Relaxed structures from a DFT study of interstitial C at the metastable form of the coincidence interface of Al3Sc(111) with N-terminated wurtzite AlN(000-1)

They can include metastable forms and reference structures, such as a clean host or a free molecule. Learned potentials proposed many of the starting structures, and made any amorphous part.

A slab (Al133N52Sc27, net moment 6.4 μB), relaxed in r2SCAN with the first 42 atoms held:
212
Lattice="11.5584 0 0 -5.7792 10.0099 0 0 0 37.69" pbc="T T F"
N 8.051 0.807 13.53
N -0.331 1.564 13.531
Al 9.42 2.101 13.467
N 8.975 3.933 13.534
N 4.977 0.054 13.588
N 2.796 2.352 13.649
N 5.889 3.166 13.575
N 0.543 4.616 13.584
N 3.635 5.432 13.571
N -1.694 6.969 13.589
N 1.389 7.705 13.645
N 4.478 8.525 13.577
N -3.926 9.286 13.589
N 6.724 6.248 13.651
Al 3.196 0.533 14.184
Al 6.301 1.373 14.181
Al 0.986 2.839 14.209
Al 4.128 3.683 14.192
Al 7.207 4.435 14.203
Al -1.216 5.163 14.187
Al 1.875 5.885 14.189
Al 4.902 6.737 14.185
Al -3.457 7.501 14.184
Al -0.384 8.271 14.18
Al 2.717 9.033 14.196
Al 5.828 9.775 14.185
Al -2.169 7.077 16.733
Al -3.611 9.604 16.727
Al -0.705 9.588 16.729
Al 6.504 2.029 16.802
Al 0.692 2.117 16.83
Sc 3.564 2.085 16.826
Al 5.026 4.549 16.766
Al 7.94 4.536 16.832
Al -0.761 4.61 16.803
Al 2.16 4.64 16.764
Sc 6.538 7.043 16.824
Sc 0.753 7.132 16.829
Al 3.672 7.075 16.76
Al 2.222 9.6 16.828
Al 5.111 9.616 16.797
Sc 9.395 2.08 16.916
N 3.195 0.568 6.54
N 4.088 3.639 6.521
N 1.857 5.947 6.54
N 4.967 6.729 6.536
N -3.47 7.492 6.499
N -0.37 8.259 6.542
N 6.317 1.334 6.611
N 0.971 2.87 6.556
N 7.194 4.413 6.559
N -1.257 5.177 6.572
N 2.738 9.046 6.569
N 5.864 9.803 6.561
N 9.417 2.096 6.814
Al 2.738 2.418 6.833
Al 5.822 3.091 6.849
Al 0.481 4.626 6.846
Al 6.794 6.257 6.85
Al -1.743 6.937 6.835
Al 5.013 0.088 6.875
Al 8.06 0.8 6.856
Al -0.336 1.631 6.874
Al 9.013 3.913 6.878
Al 3.654 5.377 6.859
Al 1.449 7.787 6.862
Al 4.463 8.546 6.864
Al -3.898 9.228 6.856
N 4.939 0.018 8.813
Al 9.412 2.097 8.833
N 2.787 2.327 8.803
N 5.878 3.172 8.817
N 0.563 4.675 8.813
N 3.628 5.473 8.803
N 6.728 6.208 8.791
N -1.685 7.008 8.811
N 1.379 7.717 8.799
N 4.559 8.5 8.802
N -3.92 9.309 8.8
N -0.331 1.557 8.889
N 8.946 3.935 8.891
N 8.074 0.799 8.961
Al 6.286 1.348 9.173
Al 1.011 2.867 9.197
Al 4.091 3.646 9.204
Al -1.227 5.206 9.188
Al -3.47 7.496 9.201
Al 2.743 9.003 9.19
Al 3.189 0.559 9.293
Al 7.177 4.434 9.296
Al 1.852 5.951 9.293
Al 4.975 6.72 9.289
Al -0.373 8.255 9.295
Al 5.872 9.781 9.288
N 3.188 0.556 11.217
N 6.257 1.351 11.151
N 1.018 2.871 11.165
N 4.083 3.65 11.17
N 7.174 4.456 11.209
N -1.218 5.204 11.157
N 1.862 5.947 11.21
N 4.97 6.721 11.206
N -3.476 7.488 11.176
N -0.357 8.267 11.218
N 2.735 8.976 11.161
N 5.866 9.76 11.196
Al 8.044 0.79 11.463
N 9.428 2.11 11.456
Al 8.974 3.959 11.549
Al -0.303 1.573 11.55
Al 5.86 3.142 11.64
Al 0.535 4.647 11.644
Al -1.693 6.974 11.642
Al 4.975 0.06 11.656
Al 2.776 2.364 11.66
Al 3.638 5.43 11.652
Al 6.741 6.236 11.682
Al 1.409 7.727 11.678
Al 4.502 8.513 11.659
Al -3.918 9.275 11.662
Sc 0.757 0.441 19.227
Al 3.627 0.398 19.17
Sc 6.516 0.378 19.221
Al 9.421 0.395 19.204
Al -0.712 2.944 19.205
Al 2.159 2.945 19.174
Al 5.071 2.906 19.155
Al 7.927 2.907 19.206
Sc -2.197 5.431 19.223
Al 0.717 5.419 19.154
Sc 3.62 5.42 19.227
Al 6.493 5.392 19.174
Al -3.596 7.937 19.171
Al -0.731 7.923 19.171
Al 2.206 7.921 19.174
Al 5.074 7.933 19.153
Al -0.702 1.249 21.567
Al 5.066 1.242 21.562
Al 7.952 1.24 21.564
Al 2.181 1.252 21.567
Sc 6.503 3.746 21.553
Al -2.163 3.76 21.566
Sc 0.733 3.761 21.551
Al 3.619 3.755 21.567
Al 5.066 6.247 21.564
Al -3.608 6.255 21.56
Al -0.718 6.258 21.554
Al 2.183 6.253 21.56
Sc 3.632 8.749 21.55
Al -5.038 8.761 21.562
Sc -2.157 8.756 21.551
Al 0.733 8.753 21.559
Al 0.736 2.079 23.923
Sc 3.626 2.081 23.949
Al 6.511 2.08 23.919
Sc 9.402 2.084 23.93
Al -0.712 4.587 23.922
Al 2.179 4.588 23.921
Al 5.074 4.581 23.924
Al 7.956 4.582 23.921
Al -2.156 7.093 23.927
Sc 0.729 7.089 23.93
Al 3.629 7.08 23.913
Sc 6.52 7.085 23.936
Al -3.592 9.588 23.933
Al -0.718 9.586 23.926
Al 2.172 9.591 23.915
Al 5.077 9.589 23.922
Sc 0.735 0.41 26.294
Al 3.63 0.403 26.336
Sc 6.509 0.414 26.254
Al 9.398 0.431 26.285
Al -0.714 2.92 26.288
Al 2.177 2.916 26.302
Al 5.083 2.911 26.309
Al 7.959 2.918 26.3
Sc -2.148 5.424 26.26
Al 0.732 5.429 26.302
Sc 3.641 5.419 26.276
Al 6.527 5.418 26.312
Al -3.58 7.93 26.321
Al -0.717 7.923 26.332
Al 2.158 7.915 26.274
Al 5.081 7.921 26.281
Al 8.019 1.272 28.635
Al 9.37 3.743 28.604
Sc 0.714 3.761 28.647
Al 2.246 6.203 28.601
Sc 3.607 8.738 28.569
Al -0.7 1.234 28.67
Al 2.147 1.239 28.692
Al 5.151 1.196 28.748
Sc 6.489 3.737 28.69
Al 3.633 3.764 28.666
Al -3.574 6.246 28.679
Al 5.08 6.246 28.691
Al -0.73 6.269 28.713
Al 0.736 8.715 28.652
Al -5.046 8.773 28.716
Sc -2.179 8.779 28.807
Al 0.965 7.033 30.805
Al 9.549 2.246 30.913
Al 0.754 2.09 31.035
Sc 3.625 2.087 30.968
Al 2.276 4.604 31.002
Al 8.296 4.693 30.996
Al 3.686 7.122 31.034
Sc 6.641 7.062 31.044
Al 5.017 9.644 31.042
Sc 2.034 9.78 31.049
Al 4.961 4.712 31.09
Al -3.845 9.747 31.151

A slab (Al133CN52Sc27, net moment 0.1 μB), relaxed in r2SCAN with the first 42 atoms held:
213
Lattice="11.5584 0 0 -5.7792 10.0099 0 0 0 37.69" pbc="T T F"
N 8.051 0.807 13.53
N -0.331 1.564 13.531
Al 9.42 2.101 13.467
N 8.975 3.933 13.534
N 4.977 0.054 13.588
N 2.796 2.352 13.649
N 5.889 3.166 13.575
N 0.543 4.616 13.584
N 3.635 5.432 13.571
N -1.694 6.969 13.589
N 1.389 7.705 13.645
N 4.478 8.525 13.577
N -3.926 9.286 13.589
N 6.724 6.248 13.651
Al 3.196 0.533 14.184
Al 6.301 1.373 14.181
Al 0.986 2.839 14.209
Al 4.128 3.683 14.192
Al 7.207 4.435 14.203
Al -1.216 5.163 14.187
Al 1.875 5.885 14.189
Al 4.902 6.737 14.185
Al -3.457 7.501 14.184
Al -0.384 8.271 14.18
Al 2.717 9.033 14.196
Al 5.828 9.775 14.185
Al -2.169 7.077 16.733
Al -3.611 9.604 16.727
Al -0.705 9.588 16.729
Al 6.504 2.029 16.802
Al 0.692 2.117 16.83
Sc 3.564 2.085 16.826
Al 5.026 4.549 16.766
Al 7.94 4.536 16.832
Al -0.761 4.61 16.803
Al 2.16 4.64 16.764
Sc 6.538 7.043 16.824
Sc 0.753 7.132 16.829
Al 3.672 7.075 16.76
Al 2.222 9.6 16.828
Al 5.111 9.616 16.797
Sc 9.395 2.08 16.916
N 2.307 6.3 6.242
C 3.29 7.245 6.167
N 2.937 8.588 6.302
N 4.653 6.846 6.364
N 6.325 1.281 6.516
N 0.994 2.867 6.537
N 4.114 3.553 6.535
N -1.3 5.184 6.539
N -3.544 7.485 6.521
N -0.422 8.249 6.517
N -5.632 9.872 6.547
N 3.214 0.554 6.554
N 7.144 4.406 6.554
Al 5.023 0.019 6.839
Al -0.3 1.601 6.846
N 9.44 2.111 6.783
Al 5.87 3.069 6.816
Al 8.919 3.945 6.834
Al 6.701 6.147 6.812
Al -1.688 6.958 6.845
Al 8.044 0.926 6.86
Al 2.743 2.383 6.853
Al 0.317 4.484 6.876
Al 3.7 5.236 6.922
Al 1.267 7.774 6.866
Al -3.944 9.323 6.887
Al 4.698 8.672 6.962
N 6.683 6.269 8.731
N 4.941 0.041 8.816
N 8.084 0.727 8.794
Al 9.428 2.095 8.825
N 2.77 2.312 8.822
N 5.869 3.107 8.831
N 0.566 4.709 8.751
N 3.637 5.423 8.819
N -1.757 6.986 8.813
N 1.41 7.725 8.776
N 4.526 8.525 8.84
N -3.887 9.275 8.824
N -0.335 1.598 8.937
N 8.956 3.912 8.909
Al 6.29 1.313 9.192
Al 1.013 2.882 9.21
Al 4.101 3.597 9.232
Al 7.159 4.429 9.168
Al -1.252 5.201 9.193
Al -0.396 8.254 9.204
Al 3.204 0.55 9.305
Al 1.868 5.955 9.284
Al 4.941 6.731 9.294
Al -3.499 7.488 9.29
Al 2.739 8.982 9.289
Al 5.885 9.807 9.251
N 3.19 0.552 11.229
N 6.29 1.328 11.154
N 1.02 2.89 11.171
N 4.087 3.634 11.189
N 7.161 4.465 11.152
N -1.214 5.199 11.152
N 1.859 5.946 11.2
N 4.96 6.72 11.207
N -3.491 7.476 11.213
N -0.365 8.254 11.179
N 2.722 8.987 11.198
N 5.873 9.764 11.184
Al -0.312 1.579 11.507
N 9.406 2.091 11.453
Al 8.956 3.951 11.494
Al 4.978 0.043 11.641
Al 8.035 0.777 11.58
Al 5.874 3.14 11.616
Al -1.693 6.968 11.639
Al 2.773 2.36 11.666
Al 0.533 4.651 11.659
Al 3.637 5.419 11.65
Al 6.728 6.219 11.69
Al 1.388 7.719 11.678
Al 4.514 8.519 11.658
Al -3.922 9.278 11.667
Sc 0.757 0.44 19.227
Al 3.627 0.398 19.17
Sc 6.516 0.377 19.221
Al 9.42 0.394 19.203
Al -0.712 2.943 19.205
Al 2.159 2.945 19.174
Al 5.071 2.906 19.156
Al 7.927 2.907 19.206
Sc -2.197 5.431 19.223
Al 0.717 5.419 19.153
Sc 3.62 5.42 19.227
Al 6.493 5.392 19.174
Al -3.596 7.937 19.171
Al -0.732 7.923 19.171
Al 2.206 7.92 19.173
Al 5.074 7.933 19.153
Sc 3.632 8.749 21.55
Al -0.703 1.249 21.567
Al 5.065 1.241 21.562
Al 7.952 1.24 21.564
Al 2.18 1.252 21.567
Sc 6.502 3.746 21.553
Al -2.164 3.759 21.566
Sc 0.732 3.761 21.551
Al 3.619 3.755 21.567
Al 5.066 6.247 21.564
Al -3.609 6.254 21.56
Al -0.718 6.258 21.554
Al 2.183 6.253 21.56
Al -5.038 8.76 21.562
Sc -2.158 8.755 21.551
Al 0.733 8.753 21.559
Al 0.735 2.078 23.924
Sc 3.625 2.08 23.949
Al 6.51 2.079 23.919
Sc 9.402 2.083 23.93
Al -0.712 4.587 23.922
Al 2.178 4.587 23.921
Al 5.073 4.581 23.924
Al 7.956 4.582 23.921
Al -2.157 7.092 23.927
Sc 0.728 7.088 23.93
Al 3.629 7.08 23.913
Sc 6.519 7.085 23.936
Al -3.592 9.587 23.933
Al -0.719 9.586 23.926
Al 2.172 9.59 23.915
Al 5.076 9.589 23.922
Sc 0.735 0.41 26.294
Al 3.629 0.402 26.336
Sc 6.508 0.413 26.255
Al 9.397 0.431 26.285
Al -0.714 2.92 26.288
Al 2.177 2.916 26.302
Al 5.083 2.91 26.309
Al 7.958 2.918 26.3
Sc -2.149 5.424 26.26
Al 0.731 5.429 26.302
Sc 3.641 5.419 26.276
Al 6.526 5.417 26.312
Al -3.581 7.93 26.321
Al -0.718 7.922 26.332
Al 2.158 7.915 26.274
Al 5.081 7.92 26.281
Al 8.019 1.272 28.635
Al 9.37 3.743 28.604
Sc 0.714 3.761 28.647
Al 2.245 6.202 28.601
Sc 3.606 8.737 28.569
Al -0.701 1.233 28.67
Al 2.146 1.238 28.692
Al 5.15 1.196 28.748
Sc 6.488 3.736 28.69
Al 3.633 3.763 28.666
Al -3.575 6.245 28.678
Al 5.079 6.245 28.691
Al -0.73 6.269 28.713
Al 0.735 8.714 28.652
Al -5.047 8.773 28.716
Sc -2.179 8.778 28.807
Al 0.964 7.032 30.805
Al 9.548 2.245 30.913
Al 0.753 2.089 31.035
Sc 3.624 2.087 30.968
Al 2.276 4.604 31.002
Al 8.295 4.693 30.996
Al 3.686 7.121 31.034
Sc 6.64 7.061 31.044
Al 5.016 9.643 31.042
Sc 2.033 9.779 31.049
Al 4.962 4.712 31.09
Al -3.845 9.746 31.152

A slab (Al133N52Sc27, net moment 6.5 μB), relaxed in r2SCAN with the first 42 atoms held:
212
Lattice="11.5584 0 0 -5.7792 10.0099 0 0 0 37.69" pbc="T T F"
N 8.051 0.807 13.53
N -0.331 1.564 13.531
Al 9.42 2.101 13.467
N 8.975 3.933 13.534
N 4.977 0.054 13.588
N 2.796 2.352 13.649
N 5.889 3.166 13.575
N 0.543 4.616 13.584
N 3.635 5.432 13.571
N -1.694 6.969 13.589
N 1.389 7.705 13.645
N 4.478 8.525 13.577
N -3.926 9.286 13.589
N 6.724 6.248 13.651
Al 3.196 0.533 14.184
Al 6.301 1.373 14.181
Al 0.986 2.839 14.209
Al 4.128 3.683 14.192
Al 7.207 4.435 14.203
Al -1.216 5.163 14.187
Al 1.875 5.885 14.189
Al 4.902 6.737 14.185
Al -3.457 7.501 14.184
Al -0.384 8.271 14.18
Al 2.717 9.033 14.196
Al 5.828 9.775 14.185
Al -2.169 7.077 16.733
Al -3.611 9.604 16.727
Al -0.705 9.588 16.729
Al 6.504 2.029 16.802
Al 0.692 2.117 16.83
Sc 3.564 2.085 16.826
Al 5.026 4.549 16.766
Al 7.94 4.536 16.832
Al -0.761 4.61 16.803
Al 2.16 4.64 16.764
Sc 6.538 7.043 16.824
Sc 0.753 7.132 16.829
Al 3.672 7.075 16.76
Al 2.222 9.6 16.828
Al 5.111 9.616 16.797
Sc 9.395 2.08 16.916
N 3.195 0.561 6.543
N 4.089 3.637 6.534
N 1.851 5.937 6.543
N 4.968 6.72 6.536
N -3.476 7.489 6.543
N -0.372 8.258 6.52
N 6.302 1.327 6.569
N 0.968 2.857 6.575
N 7.197 4.399 6.582
N -1.261 5.174 6.593
N 2.739 9.03 6.552
N 5.853 9.807 6.572
Al 5.014 0.018 6.845
N 9.421 2.102 6.815
Al 5.864 3.124 6.833
Al -1.645 6.968 6.85
Al 8.051 0.847 6.875
Al -0.338 1.571 6.854
Al 2.743 2.401 6.85
Al 8.961 3.921 6.863
Al 0.479 4.617 6.862
Al 3.654 5.391 6.864
Al 6.754 6.154 6.863
Al 1.349 7.755 6.853
Al 4.561 8.55 6.858
Al -3.975 9.306 6.866
N 4.941 0.049 8.813
Al 9.42 2.095 8.826
N 2.772 2.326 8.807
N 5.855 3.133 8.828
N 0.56 4.683 8.818
N 3.632 5.448 8.808
N 6.732 6.255 8.801
N -1.728 6.988 8.818
N 1.421 7.723 8.794
N 4.49 8.49 8.803
N -3.886 9.273 8.806
N 8.061 0.764 8.882
N -0.338 1.585 8.934
N 8.966 3.916 8.934
Al 6.275 1.335 9.216
Al 1.001 2.873 9.221
Al 4.086 3.628 9.227
Al 7.175 4.429 9.206
Al -1.237 5.196 9.209
Al -0.378 8.262 9.203
Al 5.862 9.778 9.181
Al 3.196 0.554 9.294
Al 1.864 5.95 9.293
Al 4.959 6.724 9.282
Al -3.474 7.493 9.296
Al 2.733 8.994 9.29
N 3.185 0.556 11.219
N 6.271 1.341 11.167
N 1.02 2.875 11.178
N 4.079 3.644 11.182
N 7.163 4.456 11.172
N -1.215 5.204 11.168
N 1.862 5.947 11.21
N 4.963 6.72 11.203
N -3.477 7.485 11.219
N -0.359 8.261 11.178
N 2.725 8.988 11.203
N 5.864 9.748 11.15
Al -0.314 1.563 11.499
N 9.411 2.095 11.46
Al 8.963 3.951 11.507
Al 4.972 0.047 11.646
Al 8.033 0.785 11.556
Al 5.865 3.147 11.632
Al -1.685 6.974 11.645
Al 2.772 2.361 11.67
Al 0.535 4.646 11.652
Al 3.637 5.428 11.654
Al 6.734 6.223 11.68
Al 1.393 7.722 11.679
Al 4.512 8.515 11.657
Al -3.93 9.281 11.66
Sc 0.757 0.441 19.227
Al 3.627 0.398 19.17
Sc 6.516 0.378 19.221
Al 9.42 0.394 19.204
Al -0.712 2.944 19.206
Al 2.159 2.945 19.174
Al 5.071 2.906 19.155
Al 7.927 2.907 19.206
Sc -2.197 5.431 19.223
Al 0.717 5.419 19.154
Sc 3.62 5.42 19.227
Al 6.493 5.392 19.174
Al -3.596 7.937 19.171
Al -0.731 7.923 19.171
Al 2.206 7.92 19.173
Al 5.073 7.933 19.153
Al -0.703 1.249 21.567
Al 5.065 1.241 21.562
Al 7.952 1.24 21.564
Al 2.18 1.252 21.567
Sc 6.502 3.746 21.553
Al -2.164 3.759 21.566
Sc 0.732 3.761 21.551
Al 3.619 3.755 21.567
Al 5.066 6.247 21.564
Al -3.609 6.255 21.561
Al -0.718 6.258 21.554
Al 2.183 6.253 21.56
Sc 3.632 8.749 21.55
Al -5.038 8.76 21.562
Sc -2.158 8.755 21.551
Al 0.733 8.753 21.559
Al 0.735 2.078 23.924
Sc 3.625 2.08 23.949
Al 6.51 2.079 23.919
Sc 9.402 2.083 23.93
Al -0.712 4.587 23.922
Al 2.178 4.587 23.921
Al 5.073 4.581 23.924
Al 7.956 4.582 23.921
Al -2.157 7.093 23.927
Sc 0.728 7.088 23.93
Al 3.629 7.08 23.913
Sc 6.519 7.085 23.936
Al -3.592 9.587 23.933
Al -0.719 9.586 23.926
Al 2.172 9.59 23.915
Al 5.076 9.589 23.922
Sc 0.735 0.41 26.295
Al 3.63 0.402 26.336
Sc 6.508 0.413 26.255
Al 9.397 0.431 26.285
Al -0.714 2.92 26.288
Al 2.177 2.916 26.302
Al 5.083 2.91 26.309
Al 7.958 2.918 26.3
Sc -2.149 5.424 26.26
Al 0.731 5.429 26.302
Sc 3.641 5.419 26.276
Al 6.526 5.417 26.312
Al -3.581 7.93 26.321
Al -0.718 7.922 26.332
Al 2.158 7.915 26.274
Al 5.081 7.921 26.281
Al 8.019 1.272 28.634
Al 9.37 3.743 28.605
Sc 0.714 3.761 28.647
Al 2.245 6.202 28.601
Sc 3.606 8.737 28.569
Al -0.701 1.234 28.67
Al 2.146 1.239 28.692
Al 5.15 1.196 28.749
Sc 6.488 3.737 28.69
Al 3.633 3.763 28.666
Al -3.575 6.246 28.679
Al 5.079 6.246 28.691
Al -0.73 6.269 28.714
Al 0.735 8.714 28.651
Al -5.047 8.773 28.716
Sc -2.179 8.779 28.807
Al 0.964 7.033 30.805
Al 9.547 2.246 30.913
Al 0.753 2.09 31.035
Sc 3.624 2.087 30.968
Al 2.275 4.604 31.003
Al 8.294 4.692 30.998
Al 3.685 7.122 31.034
Sc 6.64 7.062 31.045
Al 5.016 9.644 31.042
Sc 2.032 9.78 31.048
Al 4.96 4.712 31.09
Al -3.846 9.746 31.152

A slab (Al133CN52Sc27, net moment 2.4 μB), relaxed in r2SCAN with the first 42 atoms held:
213
Lattice="11.5584 0 0 -5.7792 10.0099 0 0 0 37.69" pbc="T T F"
N 8.051 0.807 13.53
N -0.331 1.564 13.531
Al 9.42 2.101 13.467
N 8.975 3.933 13.534
N 4.977 0.054 13.588
N 2.796 2.352 13.649
N 5.889 3.166 13.575
N 0.543 4.616 13.584
N 3.635 5.432 13.571
N -1.694 6.969 13.589
N 1.389 7.705 13.645
N 4.478 8.525 13.577
N -3.926 9.286 13.589
N 6.724 6.248 13.651
Al 3.196 0.533 14.184
Al 6.301 1.373 14.181
Al 0.986 2.839 14.209
Al 4.128 3.683 14.192
Al 7.207 4.435 14.203
Al -1.216 5.163 14.187
Al 1.875 5.885 14.189
Al 4.902 6.737 14.185
Al -3.457 7.501 14.184
Al -0.384 8.271 14.18
Al 2.717 9.033 14.196
Al 5.828 9.775 14.185
Al -2.169 7.077 16.733
Al -3.611 9.604 16.727
Al -0.705 9.588 16.729
Al 6.504 2.029 16.802
Al 0.692 2.117 16.83
Sc 3.564 2.085 16.826
Al 5.026 4.549 16.766
Al 7.94 4.536 16.832
Al -0.761 4.61 16.803
Al 2.16 4.64 16.764
Sc 6.538 7.043 16.824
Sc 0.753 7.132 16.829
Al 3.672 7.075 16.76
Al 2.222 9.6 16.828
Al 5.111 9.616 16.797
Sc 9.395 2.08 16.916
C -0.101 3.514 5.905
N 0.772 2.673 6.047
N -0.906 4.466 6.024
N 1.944 6.072 6.427
N 3.191 0.512 6.535
N 4.069 3.651 6.501
N 7.221 4.412 6.506
N -3.508 7.503 6.477
N -0.314 8.284 6.518
N 6.291 1.354 6.581
N 4.992 6.688 6.562
N 2.773 9.049 6.628
N 5.849 9.709 6.564
Al 4.947 0.03 6.846
N 9.377 2.013 6.815
Al 2.927 2.282 6.81
Al 5.843 3.215 6.815
Al 8.865 3.764 6.842
Al 3.61 5.407 6.833
Al 6.821 6.188 6.82
Al 1.456 7.812 6.829
Al -3.952 9.275 6.808
Al 8.058 0.747 6.936
Al -0.483 1.339 6.921
Al -1.802 7.395 6.904
Al 4.513 8.508 6.884
Al 0.59 5.183 7.022
N 2.694 2.379 8.723
N -1.679 6.945 8.744
N 4.977 0.067 8.82
N -0.314 1.59 8.84
N 5.861 3.111 8.794
N 9.009 3.958 8.795
N 0.514 4.693 8.775
N 3.649 5.451 8.819
N 6.721 6.214 8.797
N 1.407 7.729 8.847
N -3.899 9.265 8.835
N 8.039 0.813 8.946
Al 9.417 2.105 8.897
N 4.528 8.474 8.856
Al 3.174 0.564 9.184
Al 4.073 3.642 9.177
Al 7.18 4.427 9.176
Al -3.498 7.475 9.215
Al -0.339 8.273 9.222
Al 2.744 8.995 9.217
Al 5.886 9.749 9.208
Al 6.268 1.347 9.304
Al 0.983 2.878 9.278
Al -1.258 5.202 9.314
Al 1.909 5.988 9.294
Al 4.976 6.706 9.298
N 3.183 0.577 11.172
N 6.264 1.349 11.21
N 1.007 2.884 11.181
N 4.079 3.634 11.158
N 7.184 4.437 11.15
N -1.225 5.202 11.195
N 1.857 5.935 11.208
N 4.973 6.71 11.223
N -3.464 7.474 11.181
N -0.378 8.263 11.185
N 2.73 8.993 11.188
N 5.863 9.771 11.165
N 9.425 2.111 11.42
Al 8.038 0.777 11.533
Al 4.952 0.054 11.642
Al -0.302 1.557 11.568
Al 5.86 3.152 11.64
Al 8.952 3.958 11.587
Al 3.643 5.421 11.646
Al 4.509 8.513 11.639
Al -3.917 9.283 11.617
Al 2.783 2.357 11.67
Al 0.542 4.656 11.684
Al 6.745 6.22 11.662
Al -1.697 6.992 11.668
Al 1.397 7.732 11.651
Sc 0.758 0.441 19.227
Al 3.627 0.399 19.17
Sc 6.516 0.378 19.221
Al 9.421 0.395 19.203
Al -0.712 2.944 19.205
Al 2.159 2.945 19.173
Al 5.07 2.906 19.155
Al 7.927 2.907 19.205
Sc -2.196 5.432 19.222
Al 0.718 5.42 19.154
Sc 3.619 5.42 19.226
Al 6.493 5.392 19.173
Al -3.596 7.937 19.171
Al -0.731 7.923 19.171
Al 2.206 7.921 19.173
Al 5.074 7.933 19.153
Sc 0.732 3.761 21.55
Sc 3.632 8.749 21.55
Al -0.703 1.249 21.567
Al 5.065 1.242 21.562
Al 7.952 1.24 21.564
Al 2.18 1.252 21.567
Sc 6.503 3.746 21.552
Al -2.164 3.76 21.566
Al 3.619 3.755 21.566
Al 5.066 6.248 21.564
Al -3.608 6.255 21.56
Al -0.718 6.258 21.554
Al 2.183 6.254 21.559
Al -5.038 8.761 21.562
Sc -2.158 8.756 21.551
Al 0.733 8.753 21.559
Al 0.735 2.079 23.923
Sc 3.626 2.081 23.949
Al 6.51 2.08 23.919
Sc 9.402 2.084 23.93
Al -0.712 4.588 23.921
Al 2.178 4.588 23.92
Al 5.073 4.581 23.923
Al 7.956 4.582 23.921
Al -2.156 7.093 23.926
Sc 0.729 7.089 23.929
Al 3.629 7.08 23.912
Sc 6.519 7.085 23.935
Al -3.592 9.588 23.932
Al -0.718 9.586 23.925
Al 2.172 9.591 23.914
Al 5.076 9.59 23.921
Sc 0.735 0.411 26.294
Al 3.63 0.403 26.335
Sc 6.508 0.414 26.254
Al 9.397 0.431 26.285
Al -0.714 2.92 26.288
Al 2.177 2.916 26.302
Al 5.083 2.911 26.309
Al 7.958 2.918 26.3
Sc -2.149 5.425 26.259
Al 0.731 5.43 26.301
Sc 3.641 5.419 26.276
Al 6.527 5.418 26.312
Al -3.581 7.93 26.321
Al -0.717 7.923 26.331
Al 2.158 7.915 26.274
Al 5.081 7.921 26.28
Al 8.019 1.272 28.634
Al 9.37 3.743 28.603
Sc 0.714 3.761 28.646
Al 2.245 6.203 28.601
Sc 3.607 8.738 28.568
Al -0.701 1.234 28.669
Al 2.147 1.239 28.692
Al 5.15 1.196 28.748
Sc 6.489 3.737 28.691
Al 3.633 3.764 28.666
Al -3.575 6.246 28.677
Al 5.08 6.246 28.69
Al -0.73 6.269 28.713
Al 0.736 8.715 28.651
Al -5.047 8.774 28.715
Sc -2.179 8.779 28.806
Al 0.964 7.033 30.805
Al 9.548 2.246 30.912
Al 0.753 2.09 31.035
Sc 3.624 2.087 30.968
Al 2.275 4.604 31.002
Al 8.3 4.696 30.994
Al 3.686 7.122 31.033
Sc 6.64 7.062 31.044
Al 5.017 9.644 31.041
Sc 2.033 9.78 31.048
Al 4.96 4.713 31.09
Al -3.846 9.747 31.151
